Relaxed structures: R-3m Bi2Te2Se(0001) on Pca21 ZrO2(100)

5 cells of Bi2Te2Se(0001) on 3 of ZrO2(100), with [10-10] along [011]; the film is strained by +0.0% and −3.8% in the plane and +3.1% along its normal. The learned potential PET-MAD placed the film on the substrate, for up to three pairs of terminations. DFT then relaxed up to 6 Å on each side of the interface, with the rest of the substrate held and the rest of the film rigid, and the same atoms of each slab alone.

The interface (30 Bi, 84 O, 15 Se, 30 Te and 42 Zr atoms), relaxed in r2SCAN+rVV10:
201
Lattice="5.0641 5.0854 0 -10.1283 5.0854 0 0 0 64" pbc="T T F"
O -5.038 3.837 7.486
O 0.026 3.836 7.486
O -5.038 8.922 7.486
O -7.619 6.23 7.668
O -2.555 6.23 7.668
O 2.509 6.23 7.668
Zr -3.848 2.555 8.435
Zr 1.216 2.555 8.435
Zr -3.848 7.64 8.435
Zr -6.298 5.036 8.591
Zr -1.233 5.036 8.591
Zr 3.831 5.036 8.591
O -2.325 3.485 9.29
O 2.74 3.485 9.29
O -2.325 8.57 9.29
O 0.097 1.267 9.547
O -4.967 6.352 9.547
O 0.097 6.352 9.547
O -4.953 3.8 10.084
O 0.111 3.8 10.084
O -4.953 8.885 10.084
O -7.363 5.948 10.413
O -2.299 5.948 10.413
O 2.765 5.948 10.413
Zr -1.213 2.543 11.032
Zr -6.277 7.628 11.032
Zr -1.213 7.629 11.032
Zr -8.939 5.065 11.32
Zr -3.875 5.065 11.32
Zr 1.19 5.065 11.32
O -2.859 3.311 11.915
O 2.206 3.311 11.915
O -2.859 8.397 11.915
O -0.178 1.264 12.334
O -5.242 6.349 12.334
O -0.178 6.349 12.334
O -5.248 3.803 12.655
O -0.184 3.803 12.655
O -5.248 8.888 12.655
O -7.954 5.795 13.126
O -2.889 5.795 13.126
O 2.175 5.795 13.126
Zr -3.885 2.551 13.662
Zr 1.179 2.551 13.662
Zr -3.885 7.636 13.662
Zr -6.244 5.094 13.986
Zr -1.179 5.094 13.986
Zr 3.885 5.094 13.986
O -2.175 3.252 14.523
O 2.889 3.252 14.523
O -2.175 8.337 14.523
O 0.195 1.272 15.05
O -4.869 6.357 15.05
O 0.195 6.357 15.05
O -4.869 3.814 15.235
O 0.195 3.814 15.235
O -4.869 8.9 15.235
O -7.239 5.795 15.762
O -2.175 5.795 15.762
O 2.889 5.795 15.762
Zr -1.179 2.551 16.298
Zr -6.244 7.636 16.298
Zr -1.179 7.636 16.298
Zr -8.949 5.094 16.622
Zr -3.885 5.094 16.622
Zr 1.179 5.094 16.622
O -2.889 3.252 17.159
O 2.175 3.252 17.159
O -2.889 8.337 17.159
O -0.195 1.272 17.686
O -5.259 6.357 17.686
O -0.195 6.357 17.686
O -5.259 3.814 17.87
O -0.195 3.814 17.87
O -5.259 8.9 17.87
O -7.954 5.795 18.398
O -2.889 5.795 18.398
O 2.175 5.795 18.398
Zr -3.885 2.551 18.934
Zr 1.179 2.551 18.934
Zr -3.885 7.636 18.934
Zr -6.244 5.094 19.258
Zr -1.179 5.094 19.258
Zr 3.885 5.094 19.258
O -2.175 3.252 19.794
O 2.889 3.252 19.794
O -2.175 8.337 19.794
O 0.19 1.262 20.27
O -4.876 6.348 20.266
O 0.189 6.349 20.269
O -4.887 3.813 20.585
O 0.173 3.814 20.59
O -4.893 8.897 20.593
O -7.263 5.844 21.009
O -2.198 5.852 21.011
O 2.864 5.851 21.009
Zr -1.193 2.524 21.601
Zr -6.261 7.607 21.6
Zr -1.191 7.615 21.602
Zr -8.921 5.091 21.895
Zr -3.85 5.093 21.887
Zr 1.209 5.095 21.891
O -2.78 3.394 22.488
O 2.279 3.393 22.483
O -2.787 8.473 22.497
O -0.105 1.278 22.843
O -5.155 6.37 22.835
O -0.106 6.359 22.839
O -5.171 3.833 23.359
O -0.094 3.841 23.391
O -5.165 8.93 23.397
O -7.792 6.027 23.618
O -2.732 6.017 23.649
O 2.332 6.024 23.638
Zr -3.833 2.508 24.312
Zr 1.26 2.518 24.313
Zr -3.842 7.578 24.317
Zr -6.289 5.096 24.5
Zr -1.208 5.109 24.527
Zr 3.864 5.144 24.526
O -2.507 3.671 25.227
O 2.596 3.679 25.226
O -2.509 8.764 25.232
O 0.02 1.354 25.431
O -5.099 6.384 25.421
O -0.016 6.432 25.427
Te -4.863 3.622 27.953
Te -0.78 4.581 27.991
Te 3.239 5.621 27.991
Te -7.854 6.61 27.973
Te -3.834 7.663 28.037
Bi -2.509 2.9 29.756
Bi 1.575 3.888 29.77
Bi -9.57 4.934 29.778
Bi -5.533 5.938 29.77
Bi -1.468 6.973 29.764
Se 0.854 6.22 31.648
Se -0.191 2.18 31.651
Se -7.27 4.186 31.655
Se -3.188 5.215 31.651
Se -6.253 8.277 31.66
Bi -4.925 3.483 33.536
Bi -0.874 4.5 33.536
Bi 3.177 5.517 33.536
Bi -7.964 6.534 33.536
Bi -3.913 7.551 33.536
Te -2.578 2.786 35.336
Te 1.474 3.803 35.336
Te -5.616 5.837 35.336
Te -1.565 6.854 35.336
Te -4.603 9.905 35.336
Te -0.164 2.169 38.596
Te -7.253 4.203 38.596
Te -3.202 5.22 38.596
Te 0.849 6.237 38.596
Te -6.24 8.271 38.596
Bi -4.91 3.504 40.394
Bi -0.859 4.521 40.394
Bi 3.193 5.538 40.394
Bi -7.948 6.555 40.394
Bi -3.897 7.572 40.394
Se -2.553 2.816 42.282
Se 1.498 3.833 42.282
Se -9.643 4.85 42.282
Se -5.592 5.867 42.282
Se -1.54 6.884 42.282
Bi -0.199 2.127 44.169
Bi -7.289 4.161 44.169
Bi -3.237 5.178 44.169
Bi 0.814 6.195 44.169
Bi -6.276 8.229 44.169
Te -4.941 3.464 45.969
Te -0.89 4.481 45.969
Te 3.162 5.498 45.969
Te -7.979 6.515 45.969
Te -3.928 7.532 45.969
Te -2.527 2.847 49.229
Te 1.524 3.864 49.229
Te -9.617 4.881 49.229
Te -5.565 5.898 49.229
Te -1.514 6.915 49.229
Bi -0.183 2.148 51.027
Bi -7.273 4.182 51.027
Bi -3.222 5.199 51.027
Bi 0.829 6.216 51.027
Bi -6.26 8.251 51.027
Se -4.939 3.467 52.901
Se -0.888 4.485 52.901
Se 3.163 5.502 52.901
Se -7.978 6.519 52.901
Se -3.927 7.536 52.901
Bi -2.6 2.757 54.788
Bi 1.451 3.775 54.788
Bi -5.639 5.809 54.788
Bi -1.588 6.826 54.788
Bi -4.626 9.877 54.788
Te -0.258 2.054 56.584
Te -7.348 4.088 56.584
Te -3.297 5.105 56.584
Te 0.755 6.122 56.584
Te -6.335 8.156 56.584

The strained slab of R-3m Bi2Te2Se(0001) alone (30 Bi, 15 Se and 30 Te atoms), relaxed in r2SCAN+rVV10:
75
Lattice="5.0641 5.0854 0 -10.1283 5.0854 0 0 0 43.2" pbc="T T F"
Te -4.847 3.584 7.302
Te -0.795 4.601 7.302
Te 3.256 5.618 7.302
Te -7.885 6.635 7.302
Te -3.833 7.652 7.301
Bi -2.504 2.879 9.086
Bi 1.547 3.896 9.087
Bi -9.594 4.912 9.087
Bi -5.542 5.93 9.087
Bi -1.491 6.947 9.087
Se -0.166 2.171 10.97
Se -7.255 4.205 10.971
Se -3.204 5.222 10.971
Se 0.848 6.239 10.971
Se -6.243 8.273 10.971
Bi -4.921 3.489 12.855
Bi -0.869 4.506 12.855
Bi 3.182 5.523 12.855
Bi -7.959 6.54 12.855
Bi -3.908 7.557 12.855
Te -2.573 2.792 14.655
Te 1.478 3.809 14.655
Te -5.612 5.843 14.655
Te -1.56 6.86 14.655
Te -4.599 9.911 14.655
Te -0.159 2.175 17.915
Te -7.249 4.209 17.915
Te -3.197 5.226 17.915
Te 0.854 6.243 17.915
Te -6.236 8.277 17.915
Bi -4.905 3.51 19.713
Bi -0.854 4.527 19.713
Bi 3.197 5.544 19.713
Bi -7.944 6.561 19.713
Bi -3.892 7.578 19.713
Se -2.549 2.822 21.6
Se 1.503 3.839 21.6
Se -9.638 4.856 21.6
Se -5.587 5.873 21.6
Se -1.536 6.89 21.6
Bi -0.194 2.133 23.488
Bi -7.284 4.167 23.488
Bi -3.233 5.184 23.488
Bi 0.819 6.201 23.488
Bi -6.271 8.235 23.488
Te -4.936 3.47 25.288
Te -0.885 4.487 25.288
Te 3.166 5.504 25.288
Te -7.975 6.521 25.288
Te -3.924 7.538 25.288
Te -2.522 2.853 28.548
Te 1.529 3.87 28.548
Te -9.612 4.887 28.548
Te -5.561 5.904 28.548
Te -1.509 6.921 28.548
Bi -0.179 2.154 30.346
Bi -7.269 4.188 30.346
Bi -3.217 5.205 30.346
Bi 0.834 6.222 30.346
Bi -6.256 8.256 30.346
Se -4.935 3.473 32.22
Se -0.883 4.49 32.22
Se 3.168 5.508 32.22
Se -7.973 6.525 32.22
Se -3.922 7.542 32.22
Bi -2.596 2.763 34.106
Bi 1.456 3.78 34.106
Bi -5.634 5.815 34.106
Bi -1.583 6.832 34.106
Bi -4.622 9.883 34.106
Te -0.254 2.06 35.903
Te -7.343 4.094 35.903
Te -3.292 5.111 35.903
Te 0.759 6.128 35.903
Te -6.33 8.162 35.903
